Relaxed structures: Ag(001) on BeAl2O4(100) (olivine structure)

The metal film is strained to fit the substrate, and the learned potential PET-MAD placed it. DFT then relaxed the substrate's upper half and the film's two nearest planes, with the rest of the film rigid.

The substrate's slab alone (16 Al, 8 Be and 32 O atoms), relaxed in r2SCAN+rVV10:
56
Lattice="-5.464 0 0 0 -8.831 0 0 0 27.4852" pbc="T T F"
O -2.651 -5.5 5.5
O -0.084 -5.501 5.5
Al -4.099 -4.686 5.519
O -2.651 -1.085 5.5
O -0.084 -1.085 5.5
Al -4.099 -0.271 5.519
Be -1.367 -4.747 6.069
Be -1.367 -0.331 6.069
O -1.367 -7.661 6.333
O -1.367 -3.246 6.333
O -4.099 -7.681 6.449
O -4.099 -3.266 6.449
Al -2.664 -6.652 7.04
Al -0.07 -6.652 7.04
Al -2.664 -2.237 7.04
Al -0.07 -2.237 7.04
O -1.367 -5.509 7.7
O -1.367 -1.093 7.7
O -4.099 -5.653 7.851
O -4.099 -1.238 7.851
Be -4.099 -8.529 8.078
Be -4.099 -4.114 8.078
O -5.369 -7.742 8.639
O -2.829 -7.742 8.639
O -5.369 -3.327 8.639
O -2.829 -3.327 8.639
Al -1.366 -8.807 9.202
Al -1.366 -4.392 9.202
Al -4.099 -6.605 9.655
Al -4.099 -2.189 9.655
O -2.637 -5.536 10.2
O -0.097 -5.537 10.2
O -2.637 -1.121 10.2
O -0.097 -1.121 10.2
Be -1.367 -6.324 10.757
Be -1.367 -1.909 10.757
O -1.367 -7.863 10.988
O -1.367 -3.447 10.988
O -4.099 -7.722 11.143
O -4.099 -3.306 11.143
Al -5.397 -4.448 11.8
Al -2.801 -4.448 11.8
Al -5.397 -0.033 11.8
Al -2.801 -0.033 11.8
O -1.367 -5.476 12.393
O -1.367 -1.06 12.393
O -4.099 -5.458 12.506
O -4.099 -1.042 12.506
Be -4.099 -6.958 12.776
Be -4.099 -2.543 12.776
O -5.383 -7.712 13.341
O -2.815 -7.712 13.341
Al -1.367 -6.898 13.319
O -5.383 -3.296 13.341
O -2.815 -3.296 13.341
Al -1.367 -2.482 13.319

The strained film alone (24 Ag atoms), relaxed in r2SCAN+rVV10:
24
Lattice="-5.464 0 0 0 -8.831 0 0 0 27.4852" pbc="T T F"
Ag -4.323 -7.504 15.403
Ag -1.591 -7.504 15.403
Ag -4.323 -4.56 15.403
Ag -1.591 -4.56 15.403
Ag -4.323 -1.617 15.403
Ag -1.591 -1.617 15.403
Ag -2.956 -6.033 17.475
Ag -0.224 -6.033 17.475
Ag -2.956 -3.089 17.475
Ag -0.224 -3.089 17.475
Ag -2.956 -0.146 17.475
Ag -0.224 -0.146 17.475
Ag -4.322 -7.505 19.59
Ag -1.59 -7.505 19.59
Ag -4.322 -4.561 19.59
Ag -1.59 -4.561 19.59
Ag -4.322 -1.618 19.59
Ag -1.59 -1.618 19.59
Ag -2.956 -6.033 21.628
Ag -0.224 -6.033 21.628
Ag -2.956 -3.09 21.628
Ag -0.224 -3.09 21.628
Ag -2.956 -0.146 21.628
Ag -0.224 -0.146 21.628
